Relaxed structures: Ti2AlC on ZnS(110)

The contact is strained to fit the semiconductor's face, in one or more orientations, and the learned potential PET-MAD chose the terminations. DFT then relaxed each cell, with the semiconductor's middle held.

A periodic cell with two interfaces (Al30C40S59Ti80Zn55), relaxed in r2SCAN:
264
Lattice="0 5.388 0 -15.2396 0 0 4.4491 0.2025 51.9038" pbc="T T T"
Zn -13.335 2.694 0
Zn -9.525 2.694 0
Zn -5.715 2.694 0
Zn -1.905 2.694 0
S -11.43 4.041 0
S -7.62 4.041 0
S -3.81 4.041 0
S 0 4.041 0
S -13.335 1.347 1.905
S -9.525 1.347 1.905
S -5.715 1.347 1.905
S -1.905 1.347 1.905
Zn -11.43 5.388 1.905
Zn -7.62 5.388 1.905
Zn -3.81 5.388 1.905
Zn 0 5.388 1.905
Zn -13.335 2.694 3.81
Zn -9.525 2.694 3.81
Zn -5.715 2.694 3.81
Zn -1.905 2.694 3.81
S -11.43 4.041 3.81
S -7.62 4.041 3.81
S -3.81 4.041 3.81
S 0 4.041 3.81
Zn -3.821 0.028 5.701
S -13.319 1.32 5.702
S -9.523 1.332 5.695
S -5.733 1.338 5.695
S -1.892 1.336 5.685
Zn 0.024 5.382 5.722
Zn -11.402 5.345 5.769
Zn -7.648 5.349 5.769
Zn -5.717 2.76 7.534
Zn -1.904 2.757 7.508
Zn -13.319 2.654 7.603
S 0.02 4.028 7.642
S -3.796 4.076 7.617
Zn -9.524 2.576 7.686
S -11.432 3.959 7.662
S -7.632 4.018 7.701
S -5.647 1.399 9.393
S -1.887 1.417 9.386
Zn -3.771 0.052 9.497
S -13.32 1.249 9.472
S -9.579 1.193 9.485
Zn -0.037 5.403 9.51
Zn -7.596 0.084 9.598
Zn -11.385 5.241 9.63
Zn -5.346 2.211 11.505
Zn -1.968 2.224 11.521
Zn -13.691 2.015 11.572
S -3.516 4.729 11.786
S -0.177 4.712 11.82
S -11.457 4.175 11.878
S -6.743 4.802 11.88
S -8.328 2.151 12.039
Ti -1.999 0.31 13.541
Ti -5.075 0.303 13.551
Ti -3.568 3.036 13.586
Ti -0.433 3.046 13.632
Ti -6.694 3.069 13.644
Ti -11.189 0.336 13.738
Ti -8.095 0.408 13.66
Ti 1.039 0.369 13.678
Ti -9.681 3.042 13.704
Ti -12.641 3.043 13.752
C -3.543 1.23 14.686
C -0.489 1.236 14.74
C -5.078 3.936 14.727
C -2.009 3.926 14.702
C -6.604 1.242 14.763
C -9.653 1.274 14.837
C -8.15 3.948 14.815
C 1.045 3.949 14.799
C -12.678 1.249 14.852
C -11.176 3.985 14.916
Ti -5.067 2.129 15.865
Ti -2.025 2.128 15.851
Ti 1.008 2.149 15.948
Ti -6.583 4.837 15.92
Ti -3.536 4.839 15.855
Ti -0.516 4.84 15.904
Ti -8.118 2.146 15.974
Ti -11.169 2.159 15.996
Ti -12.721 4.861 15.996
Ti -9.627 4.867 15.976
Al -11.165 0.375 18.232
Al -8.088 0.373 18.209
Al -5.053 0.369 18.166
Al -2.038 0.374 18.164
Al 0.983 0.377 18.208
Al -12.71 3.055 18.228
Al -9.623 3.061 18.224
Al -6.573 3.057 18.187
Al -3.547 3.057 18.155
Al -0.523 3.064 18.183
Ti -11.167 2.146 20.484
Ti -8.116 2.143 20.475
Ti -5.07 2.138 20.463
Ti -2.025 2.138 20.463
Ti 1.02 2.143 20.476
Ti -12.694 4.84 20.479
Ti -9.641 4.838 20.481
Ti -6.591 4.834 20.468
Ti -3.546 4.831 20.46
Ti -0.504 4.835 20.469
C -12.694 1.245 21.617
C -9.64 1.245 21.618
C -6.591 1.241 21.607
C -3.547 1.238 21.599
C -0.504 1.241 21.608
C -11.168 3.94 21.618
C -8.114 3.937 21.613
C -5.068 3.933 21.601
C -2.027 3.933 21.602
C 1.02 3.938 21.612
Ti -5.068 0.34 22.743
Ti -2.028 0.34 22.743
Ti -6.59 3.036 22.747
Ti -3.548 3.033 22.742
Ti -0.505 3.036 22.747
Ti -11.168 0.346 22.756
Ti -8.114 0.344 22.752
Ti 1.019 0.344 22.751
Ti -12.694 3.04 22.754
Ti -9.64 3.04 22.755
Al -11.166 2.12 25.027
Al -8.114 2.117 25.027
Al -5.07 2.113 25.025
Al -2.029 2.114 25.024
Al 1.019 2.119 25.026
Al -12.693 4.814 25.026
Al -9.639 4.814 25.027
Al -6.591 4.809 25.026
Al -3.549 4.807 25.023
Al -0.505 4.81 25.024
Ti -11.165 0.339 27.297
Ti -8.115 0.339 27.302
Ti -5.071 0.338 27.306
Ti -2.028 0.338 27.302
Ti 1.021 0.338 27.297
Ti -12.692 3.032 27.296
Ti -9.639 3.032 27.3
Ti -6.593 3.031 27.305
Ti -3.55 3.031 27.305
Ti -0.504 3.032 27.299
C -12.692 1.236 28.435
C -9.64 1.236 28.44
C -6.593 1.236 28.447
C -3.55 1.236 28.447
C -0.504 1.236 28.439
C -11.166 3.93 28.436
C -8.116 3.93 28.443
C -5.072 3.93 28.447
C -2.028 3.93 28.443
C 1.022 3.93 28.436
Ti -11.166 2.133 29.574
Ti -8.116 2.135 29.581
Ti -5.072 2.136 29.586
Ti -2.027 2.135 29.581
Ti 1.022 2.133 29.574
Ti -12.692 4.827 29.571
Ti -9.641 4.828 29.575
Ti -6.594 4.83 29.584
Ti -3.549 4.83 29.584
Ti -0.503 4.828 29.575
Al -11.157 0.34 31.835
Al 1.012 0.339 31.835
Al 2.547 3.036 31.826
Al -9.625 3.053 31.85
Al -8.105 0.36 31.869
Al -5.072 0.366 31.889
Al -2.04 0.36 31.87
Al -6.582 3.066 31.88
Al -3.563 3.066 31.88
Al -0.52 3.053 31.85
Ti -11.155 2.128 34.067
Ti 1.01 2.128 34.067
Ti -8.095 2.152 34.139
Ti -2.05 2.152 34.14
Ti -9.633 4.813 34.114
Ti -0.513 4.813 34.114
Ti 2.547 4.78 34.05
Ti -5.072 2.156 34.178
Ti -6.585 4.827 34.177
Ti -3.559 4.827 34.177
C -9.644 1.243 35.233
C -0.501 1.243 35.233
C 2.547 1.225 35.171
C -11.167 3.907 35.212
C 1.022 3.907 35.212
C -6.603 1.245 35.319
C -3.542 1.245 35.319
C -8.122 3.929 35.3
C -5.073 3.93 35.343
C -2.023 3.928 35.301
Ti -11.224 0.341 36.325
Ti 1.079 0.341 36.325
Ti -8.171 0.344 36.396
Ti -5.073 0.346 36.432
Ti -1.974 0.344 36.396
Ti -9.655 2.998 36.431
Ti -0.49 2.998 36.431
Ti 2.547 3.011 36.404
Ti -6.609 3.013 36.503
Ti -3.536 3.013 36.503
S 2.547 4.8 37.996
S -11.136 2.051 38.069
S 0.991 2.051 38.07
S -8.152 2.039 38.216
S -5.073 2.047 38.244
S -1.993 2.039 38.216
Zn -9.992 4.981 38.508
Zn -6.709 5.021 38.502
Zn -3.437 5.021 38.503
Zn -0.153 4.982 38.508
Zn 2.547 3.027 40.015
Zn -8.74 2.836 40.46
Zn -1.405 2.836 40.46
Zn -5.072 2.852 40.502
S -10.631 4.179 40.567
S 0.486 4.179 40.567
S -6.909 4.262 40.636
S -3.236 4.262 40.636
S 2.547 1.606 42.142
Zn -10.809 0.249 42.353
Zn 0.664 0.249 42.353
S -8.856 1.535 42.376
S -1.29 1.535 42.376
S -5.073 1.556 42.42
Zn -6.964 0.226 42.507
Zn -3.181 0.226 42.507
Zn 2.546 2.87 44.138
Zn -8.915 2.918 44.268
Zn -5.074 2.915 44.321
Zn -1.232 2.918 44.268
S -6.987 4.232 44.349
S -3.161 4.232 44.349
S -10.811 4.265 44.258
S 0.664 4.264 44.257
S 2.545 1.582 46.132
Zn -10.816 0.2 46.18
Zn -6.999 0.225 46.219
Zn -3.151 0.225 46.219
Zn 0.667 0.2 46.18
S -5.075 1.543 46.201
S -8.906 1.558 46.178
S -1.244 1.557 46.177
Zn -8.886 2.897 48.094
Zn -5.076 2.897 48.094
Zn -1.266 2.897 48.094
Zn 2.544 2.897 48.094
S -10.79 4.244 48.094
S -6.981 4.244 48.094
S -3.171 4.244 48.094
S 0.639 4.244 48.094
Zn -10.79 0.203 49.999
Zn -6.981 0.203 49.999
Zn -3.171 0.203 49.999
Zn 0.639 0.203 49.999
S -8.886 1.55 49.999
S -5.076 1.55 49.999
S -1.266 1.55 49.999
S 2.544 1.55 49.999
